Relaxed structures: ScPd4As2

Films of ScPd4As2 with (001) faces were cut to different thicknesses. Each has the bulk's composition, and bare surfaces. Indices refer to the conventional cell of the ordered crystal (P42/mnm). The in-plane lattice was held at the bulk's, and all atoms relaxed.

ScPd4As2 (P42/mnm), relaxed in PBEsol:
{"group": "P4_2/mnm", "cell": {"a": 7.54, "c": 4.004}, "sites": [["As", "4f", 0.231, 0.769, 0.5], ["Pd", "8i", 0.0781, 0.3303, 0.5], ["Sc", "2a", 0, 0, 0]]}

The (001) surface of ScPd4As2 (P42/mnm), 4.0 Å film, relaxed in r2SCAN:
14
Lattice="7.6059 0 0 0 7.6059 0 0 0 15.006" pbc="T T F"
As 1.985 1.985 6.307
As 5.621 5.621 6.307
Pd 4.321 1.394 6.645
Pd 6.212 3.285 6.645
Pd 1.394 4.321 6.645
Pd 3.285 6.212 6.645
Sc 0 0 7.195
Sc 3.803 3.803 7.811
Pd 2.409 0.518 8.361
Pd 0.518 2.409 8.361
Pd 7.088 5.197 8.361
Pd 5.197 7.088 8.361
As 5.787 1.818 8.699
As 1.818 5.787 8.699

The (001) surface of ScPd4As2 (P42/mnm), 4.0 Å film, relaxed in PBEsol:
14
Lattice="7.54 0 0 0 7.54 0 0 0 15.006" pbc="T T F"
As 1.976 1.976 6.321
As 5.564 5.564 6.321
Pd 4.305 1.359 6.636
Pd 6.181 3.235 6.636
Pd 1.359 4.305 6.636
Pd 3.235 6.181 6.636
Sc 0 0 7.185
Sc 3.77 3.77 7.821
Pd 2.411 0.535 8.37
Pd 0.535 2.411 8.37
Pd 7.005 5.129 8.37
Pd 5.129 7.005 8.37
As 5.746 1.794 8.685
As 1.794 5.746 8.685

The (001) surface of ScPd4As2 (P42/mnm), 6.0 Å film, relaxed in r2SCAN:
21
Lattice="7.6059 0 0 0 7.6059 0 0 0 17.0119" pbc="T T F"
As 1.954 1.954 6.446
As 5.652 5.652 6.446
Pd 4.341 1.303 6.581
Pd 6.303 3.265 6.581
Pd 1.303 4.341 6.581
Pd 3.265 6.303 6.581
Sc 0 0 6.884
Pd 2.454 0.567 8.506
As 5.784 1.821 8.506
Pd 0.567 2.454 8.506
Sc 3.803 3.803 8.506
Pd 7.039 5.152 8.506
As 1.821 5.784 8.506
Pd 5.152 7.039 8.506
Sc 0 0 10.128
Pd 4.341 1.303 10.431
Pd 6.303 3.265 10.431
Pd 1.303 4.341 10.431
Pd 3.265 6.303 10.431
As 1.954 1.954 10.566
As 5.652 5.652 10.566

The (001) surface of ScPd4As2 (P42/mnm), 6.0 Å film, relaxed in PBEsol:
21
Lattice="7.54 0 0 0 7.54 0 0 0 17.0119" pbc="T T F"
As 1.961 1.961 6.447
As 5.579 5.579 6.447
Pd 4.335 1.273 6.587
Pd 6.267 3.205 6.587
Pd 1.273 4.335 6.587
Pd 3.205 6.267 6.587
Sc 0 0 6.893
Pd 2.474 0.604 8.506
As 5.774 1.766 8.506
Pd 0.604 2.474 8.506
Sc 3.77 3.77 8.506
Pd 6.936 5.066 8.506
As 1.766 5.774 8.506
Pd 5.066 6.936 8.506
Sc 0 0 10.118
Pd 4.335 1.273 10.425
Pd 6.267 3.205 10.425
Pd 1.273 4.335 10.425
Pd 3.205 6.267 10.425
As 1.961 1.961 10.565
As 5.579 5.579 10.565

The (001) surface of ScPd4As2 (P42/mnm), 8.0 Å film, relaxed in r2SCAN:
28
Lattice="7.6059 0 0 0 7.6059 0 0 0 19.0179" pbc="T T F"
As 1.914 1.914 6.388
As 5.691 5.691 6.388
Pd 4.342 1.321 6.613
Pd 6.285 3.264 6.613
Pd 1.321 4.342 6.613
Pd 3.264 6.285 6.613
Sc 0 0 6.981
Sc 3.803 3.803 7.898
Pd 2.49 0.593 8.548
As 5.87 1.735 8.511
Pd 0.593 2.49 8.548
Pd 7.013 5.116 8.548
As 1.735 5.87 8.511
Pd 5.116 7.013 8.548
Pd 4.396 1.313 10.47
As 2.067 2.067 10.507
Pd 6.293 3.21 10.47
Pd 1.313 4.396 10.47
As 5.538 5.538 10.507
Pd 3.21 6.293 10.47
Sc 0 0 11.12
Sc 3.803 3.803 12.037
Pd 2.482 0.539 12.405
Pd 0.539 2.482 12.405
Pd 7.067 5.124 12.405
Pd 5.124 7.067 12.405
As 5.717 1.888 12.629
As 1.888 5.717 12.629

The (001) surface of ScPd4As2 (P42/mnm), 8.0 Å film, relaxed in PBEsol:
28
Lattice="7.54 0 0 0 7.54 0 0 0 19.0179" pbc="T T F"
As 1.935 1.935 6.417
As 5.605 5.605 6.417
Pd 4.323 1.291 6.609
Pd 6.249 3.217 6.609
Pd 1.291 4.323 6.609
Pd 3.217 6.249 6.609
Sc 0 0 6.978
Sc 3.77 3.77 8.214
Pd 2.495 0.609 8.539
As 5.818 1.722 8.509
Pd 0.609 2.495 8.539
Pd 6.93 5.045 8.539
As 1.722 5.818 8.509
Pd 5.045 6.93 8.539
Pd 4.379 1.275 10.479
As 2.048 2.048 10.509
Pd 6.265 3.161 10.479
Pd 1.275 4.379 10.479
As 5.492 5.492 10.509
Pd 3.161 6.265 10.479
Sc 0 0 10.803
Sc 3.77 3.77 12.04
Pd 2.479 0.553 12.409
Pd 0.553 2.479 12.409
Pd 6.987 5.061 12.409
Pd 5.061 6.987 12.409
As 5.705 1.835 12.601
As 1.835 5.705 12.601

The (001) surface of ScPd4As2 (P42/mnm), 10.0 Å film, relaxed in r2SCAN:
35
Lattice="7.6059 0 0 0 7.6059 0 0 0 21.0238" pbc="T T F"
As 1.909 1.909 6.416
As 5.697 5.697 6.416
Pd 4.342 1.336 6.605
Pd 6.27 3.264 6.605
Pd 1.336 4.342 6.605
Pd 3.264 6.27 6.605
Sc 0 0 6.949
Sc 3.803 3.803 7.866
As 5.915 1.691 8.48
As 1.691 5.915 8.48
Pd 2.527 0.631 8.568
Pd 0.631 2.527 8.568
Pd 6.975 5.079 8.568
Pd 5.079 6.975 8.568
Sc 0 0 10.512
Pd 4.428 1.287 10.512
As 2.107 2.107 10.512
Pd 6.319 3.178 10.512
Pd 1.287 4.428 10.512
As 5.499 5.499 10.512
Pd 3.178 6.319 10.512
Pd 2.527 0.631 12.456
As 5.915 1.691 12.544
Pd 0.631 2.527 12.456
Pd 6.975 5.079 12.456
As 1.691 5.915 12.544
Pd 5.079 6.975 12.456
Sc 3.803 3.803 13.158
Sc 0 0 14.075
Pd 4.342 1.336 14.418
Pd 6.27 3.264 14.418
Pd 1.336 4.342 14.418
Pd 3.264 6.27 14.418
As 1.909 1.909 14.608
As 5.697 5.697 14.608

The (001) surface of ScPd4As2 (P42/mnm), 10.0 Å film, relaxed in PBEsol:
35
Lattice="7.54 0 0 0 7.54 0 0 0 21.0238" pbc="T T F"
As 1.923 1.923 6.445
As 5.617 5.617 6.445
Pd 4.327 1.299 6.618
Pd 6.241 3.213 6.618
Pd 1.299 4.327 6.618
Pd 3.213 6.241 6.618
Sc 0 0 6.963
Sc 3.77 3.77 8.046
As 5.858 1.682 8.494
As 1.682 5.858 8.494
Pd 2.516 0.635 8.568
Pd 0.635 2.516 8.568
Pd 6.904 5.024 8.568
Pd 5.024 6.904 8.568
Sc 0 0 10.512
Pd 4.405 1.259 10.512
As 2.1 2.1 10.512
Pd 6.281 3.135 10.512
Pd 1.259 4.405 10.512
As 5.44 5.44 10.512
Pd 3.135 6.281 10.512
Pd 2.516 0.635 12.456
As 5.858 1.682 12.53
Pd 0.635 2.516 12.456
Pd 6.904 5.024 12.456
As 1.682 5.858 12.53
Pd 5.024 6.904 12.456
Sc 3.77 3.77 12.977
Sc 0 0 14.061
Pd 4.327 1.299 14.406
Pd 6.241 3.213 14.406
Pd 1.299 4.327 14.406
Pd 3.213 6.241 14.406
As 1.923 1.923 14.579
As 5.617 5.617 14.579
